Relaxed structures from a DFT study of CH3C(CH)O adsorbed on Al/Co-terminated CoAl(110)

They can include metastable forms and reference structures, such as a clean host or a free molecule. Learned potentials proposed many of the starting structures, and made any amorphous part.

A slab (Al32C3Co32H4O), relaxed in rev-vdW-DF2 with the first 32 atoms held:
72
Lattice="9.8332 0 0 -3.2777 9.2708 0 0 0 22.5" pbc="T T F"
Al 0 0 6
Co 2.458 0 6
Al 4.917 0 6
Co 7.375 0 6
Co -0.819 2.318 6
Al 1.639 2.318 6
Co 4.097 2.318 6
Al 6.555 2.318 6
Al -1.639 4.635 6
Co 0.819 4.635 6
Al 3.278 4.635 6
Co 5.736 4.635 6
Co -2.458 6.953 6
Al 0 6.953 6
Co 2.458 6.953 6
Al 4.917 6.953 6
Co 0.819 1.159 8.007
Al 3.278 1.159 8.007
Co 5.736 1.159 8.007
Al 8.194 1.159 8.007
Al 0 3.477 8.007
Co 2.458 3.477 8.007
Al 4.917 3.477 8.007
Co 7.375 3.477 8.007
Co -0.819 5.794 8.007
Al 1.639 5.794 8.007
Co 4.097 5.794 8.007
Al 6.555 5.794 8.007
Al -1.639 8.112 8.007
Co 0.819 8.112 8.007
Al 3.278 8.112 8.007
Co 5.736 8.112 8.007
Al 0.004 -0.001 10.013
Co 2.464 0.008 9.992
Al 4.926 0.001 9.998
Co -0.819 2.315 9.99
Al 1.643 2.329 10.015
Co 4.096 2.318 9.994
Al 6.547 2.3 10.004
Al 3.271 4.632 10.003
Co 5.738 4.635 10.009
Al 8.19 4.638 10.017
Co 0.801 4.651 10.011
Co -2.457 6.949 10.03
Al 0.003 6.95 10.041
Co 2.461 6.952 10.001
Al 4.915 6.953 10.04
Co 4.116 9.251 10.003
Co 5.724 1.131 11.937
Co 0.815 1.192 11.922
Co 7.376 3.421 11.892
Co 2.465 3.498 11.942
Co 4.048 5.744 11.937
Co 0.867 8.166 11.929
Co -0.819 5.719 11.993
Co 5.771 8.176 12.009
Al 3.281 1.192 12.143
Al 8.163 1.164 12.106
Al 4.916 3.443 12.14
Al 0.024 3.45 12.118
Al 1.614 5.814 12.142
Al 6.455 5.795 12.116
Al -1.564 8.159 12.051
Al 3.314 8.097 12.151
O 7.674 5.906 13.539
C 6.824 8.121 13.666
C -2.254 7.1 14.212
H -3.057 9.003 14.32
H -0.439 6.906 15.315
C -1.503 7.125 15.5
H -1.589 8.1 15.994
H -1.887 6.34 16.17

A slab (Al32C3Co32H4O), relaxed in rev-vdW-DF2 with the first 32 atoms held:
72
Lattice="9.8332 0 0 -3.2777 9.2708 0 0 0 22.5" pbc="T T F"
Al 0 0 6
Co 2.458 0 6
Al 4.917 0 6
Co 7.375 0 6
Co -0.819 2.318 6
Al 1.639 2.318 6
Co 4.097 2.318 6
Al 6.555 2.318 6
Al -1.639 4.635 6
Co 0.819 4.635 6
Al 3.278 4.635 6
Co 5.736 4.635 6
Co -2.458 6.953 6
Al 0 6.953 6
Co 2.458 6.953 6
Al 4.917 6.953 6
Co 0.819 1.159 8.007
Al 3.278 1.159 8.007
Co 5.736 1.159 8.007
Al 8.194 1.159 8.007
Al 0 3.477 8.007
Co 2.458 3.477 8.007
Al 4.917 3.477 8.007
Co 7.375 3.477 8.007
Co -0.819 5.794 8.007
Al 1.639 5.794 8.007
Co 4.097 5.794 8.007
Al 6.555 5.794 8.007
Al -1.639 8.112 8.007
Co 0.819 8.112 8.007
Al 3.278 8.112 8.007
Co 5.736 8.112 8.007
Al 0.004 0.003 10.04
Co 2.454 0.001 9.991
Al 4.91 0.003 10.009
Co -0.812 2.309 9.996
Al 1.641 2.319 10.013
Co 4.089 2.329 9.986
Al 6.559 2.32 9.985
Al -1.622 4.626 10.012
Co 0.83 4.632 10.002
Al 3.278 4.639 10.033
Co 5.732 4.64 9.997
Co 2.463 6.948 10.007
Al 4.903 6.944 10.017
Al 0 6.95 9.997
Co 7.356 6.963 10.015
Co 4.116 9.252 10.056
Co 0.833 1.177 11.946
Co 5.703 1.236 11.885
Co 7.362 3.435 11.921
Co 2.448 3.467 11.949
Co -0.771 5.807 11.925
Co 0.783 8.093 11.922
Co 4.139 5.878 12.041
Al 3.284 1.153 12.13
Al 8.194 1.18 12.14
Al -0.014 3.485 12.15
Al 4.9 3.514 12.128
Al 6.663 5.707 12.058
Co 5.784 8.011 12.061
Al -1.618 8.111 12.123
Al 3.151 8.152 12.147
Al 1.671 5.797 12.159
C 5.184 6.541 13.535
O 4.404 8.792 13.467
C 5.271 7.868 14.031
H 5.814 5.886 14.177
H 9.668 0.082 15.094
C 5.995 8.338 15.248
H 6.826 7.663 15.493
H 5.3 8.368 16.104

A slab (Al32C3Co32H4O), relaxed in rev-vdW-DF2 with the first 32 atoms held:
72
Lattice="9.8332 0 0 -3.2777 9.2708 0 0 0 22.5" pbc="T T F"
Al 0 0 6
Co 2.458 0 6
Al 4.917 0 6
Co 7.375 0 6
Co -0.819 2.318 6
Al 1.639 2.318 6
Co 4.097 2.318 6
Al 6.555 2.318 6
Al -1.639 4.635 6
Co 0.819 4.635 6
Al 3.278 4.635 6
Co 5.736 4.635 6
Co -2.458 6.953 6
Al 0 6.953 6
Co 2.458 6.953 6
Al 4.917 6.953 6
Co 0.819 1.159 8.007
Al 3.278 1.159 8.007
Co 5.736 1.159 8.007
Al 8.194 1.159 8.007
Al 0 3.477 8.007
Co 2.458 3.477 8.007
Al 4.917 3.477 8.007
Co 7.375 3.477 8.007
Co -0.819 5.794 8.007
Al 1.639 5.794 8.007
Co 4.097 5.794 8.007
Al 6.555 5.794 8.007
Al -1.639 8.112 8.007
Co 0.819 8.112 8.007
Al 3.278 8.112 8.007
Co 5.736 8.112 8.007
Al -0.002 0.008 9.992
Co 2.454 0.008 9.975
Al 1.626 2.332 10.015
Co 4.107 2.307 10.002
Al 6.556 2.303 10.037
Co 9.004 2.321 10.006
Al -1.634 4.634 10.021
Al 3.275 4.629 9.987
Co 5.747 4.618 9.994
Co 0.82 4.651 10.009
Co -2.45 6.949 9.987
Al 4.927 6.948 10.002
Al 0 6.961 10.03
Al 1.639 9.262 10.023
Co 4.092 9.266 10.006
Co 2.457 6.957 10.068
Co 0.771 1.158 11.927
Co 2.474 3.529 11.93
Co 4.189 5.682 11.876
Co -0.792 5.793 11.945
Co 5.78 8.122 11.904
Co 5.68 1.022 12.049
Co 7.388 3.467 11.953
Co 0.682 8.232 12.03
Al 3.175 1.227 12.088
Al 4.945 3.4 12.148
Al 6.591 5.793 12.128
Al -1.67 8.129 12.117
Al 8.161 1.143 12.163
Al 0.023 3.482 12.154
Al 1.684 5.858 12.225
Al 3.414 8.063 12.168
C 4.732 0.148 13.513
O 2.492 7.19 13.574
C 1.407 8.045 13.917
H 4.139 0.768 14.218
H 0.34 6.526 15.02
C 0.67 7.569 15.136
H -0.215 8.191 15.324
H 1.337 7.62 16.014

A slab (Al32C3Co32H4O), relaxed in rev-vdW-DF2 with the first 32 atoms held:
72
Lattice="9.8332 0 0 -3.2777 9.2708 0 0 0 22.5" pbc="T T F"
Al 0 0 6
Co 2.458 0 6
Al 4.917 0 6
Co 7.375 0 6
Co -0.819 2.318 6
Al 1.639 2.318 6
Co 4.097 2.318 6
Al 6.555 2.318 6
Al -1.639 4.635 6
Co 0.819 4.635 6
Al 3.278 4.635 6
Co 5.736 4.635 6
Co -2.458 6.953 6
Al 0 6.953 6
Co 2.458 6.953 6
Al 4.917 6.953 6
Co 0.819 1.159 8.007
Al 3.278 1.159 8.007
Co 5.736 1.159 8.007
Al 8.194 1.159 8.007
Al 0 3.477 8.007
Co 2.458 3.477 8.007
Al 4.917 3.477 8.007
Co 7.375 3.477 8.007
Co -0.819 5.794 8.007
Al 1.639 5.794 8.007
Co 4.097 5.794 8.007
Al 6.555 5.794 8.007
Al -1.639 8.112 8.007
Co 0.819 8.112 8.007
Al 3.278 8.112 8.007
Co 5.736 8.112 8.007
Co 7.361 0.002 9.993
Al 9.824 0.004 10.026
Co -0.824 2.33 9.994
Al 1.645 2.323 9.987
Co 4.107 2.314 9.992
Al 6.556 2.318 10.017
Al -1.64 4.641 10.024
Co 0.819 4.642 9.992
Al 3.29 4.628 10.01
Co 5.744 4.632 9.999
Al 4.915 6.947 9.983
Co -2.454 6.957 10.024
Al -0.004 6.959 10.025
Co 2.456 6.95 9.984
Al 1.633 9.262 10.043
Co -0.822 9.252 10.064
Co 0.804 1.253 11.904
Co 2.438 3.459 11.92
Co 7.366 3.479 11.945
Co 4.12 5.827 11.918
Co 5.644 8.083 11.906
Co 5.735 1.179 11.953
Co -0.793 5.879 12.006
Al 3.289 1.173 12.109
Al 8.197 1.157 12.123
Al -0.017 3.54 12.145
Al 4.896 3.5 12.136
Al 1.711 5.756 12.071
Co 0.778 8.043 12.057
Al 3.224 8.115 12.128
Al 6.573 5.797 12.154
Al -1.819 8.181 12.295
C 0.274 6.62 13.475
O -1.261 8.386 14.034
H 1.025 6.056 14.083
C -0.068 7.818 14.183
H 4.041 0.109 15.402
H 1.72 7.867 15.408
C 0.705 8.283 15.385
H 0.164 7.966 16.293

A slab (Al32C3Co32H4O), relaxed in rev-vdW-DF2 with the first 32 atoms held:
72
Lattice="9.8332 0 0 -3.2777 9.2708 0 0 0 22.5" pbc="T T F"
Al 0 0 6
Co 2.458 0 6
Al 4.917 0 6
Co 7.375 0 6
Co -0.819 2.318 6
Al 1.639 2.318 6
Co 4.097 2.318 6
Al 6.555 2.318 6
Al -1.639 4.635 6
Co 0.819 4.635 6
Al 3.278 4.635 6
Co 5.736 4.635 6
Co -2.458 6.953 6
Al 0 6.953 6
Co 2.458 6.953 6
Al 4.917 6.953 6
Co 0.819 1.159 8.007
Al 3.278 1.159 8.007
Co 5.736 1.159 8.007
Al 8.194 1.159 8.007
Al 0 3.477 8.007
Co 2.458 3.477 8.007
Al 4.917 3.477 8.007
Co 7.375 3.477 8.007
Co -0.819 5.794 8.007
Al 1.639 5.794 8.007
Co 4.097 5.794 8.007
Al 6.555 5.794 8.007
Al -1.639 8.112 8.007
Co 0.819 8.112 8.007
Al 3.278 8.112 8.007
Co 5.736 8.112 8.007
Co 7.381 0.013 10.026
Al 1.641 2.313 9.999
Co 4.119 2.312 10.038
Al 6.554 2.328 10.046
Co 8.987 2.323 10.043
Co 0.818 4.635 9.992
Al 3.275 4.628 10.012
Co 5.733 4.625 10.026
Al -1.631 4.651 10.002
Co -2.451 6.954 9.989
Al 0.001 6.954 10.002
Co 2.446 6.951 9.982
Al 4.913 6.952 9.981
Al -3.27 9.266 10.015
Co -0.815 9.266 9.999
Al 1.64 9.268 10.019
Co 0.85 1.166 11.928
Co 2.437 3.457 11.924
Co -0.795 5.821 11.928
Co 4.083 5.829 11.894
Co 0.804 8.085 11.934
Co 5.725 8.054 11.915
Co 5.728 1.171 11.979
Co 7.442 3.528 12.001
Al 3.282 1.15 12.139
Al 0.023 3.471 12.114
Al 1.646 5.775 12.129
Al 6.553 5.785 12.078
Al -1.656 8.117 12.141
Al 3.261 8.083 12.088
Al 8.294 1.056 12.192
Al 4.834 3.518 12.272
O 7.019 1.439 13.53
C 6.258 3.739 13.665
C 7.233 2.764 13.95
H 6.295 4.619 14.328
H -0.723 2.251 14.915
C 8.205 2.85 15.095
H -1.337 3.892 15.282
H 7.72 2.449 16.002
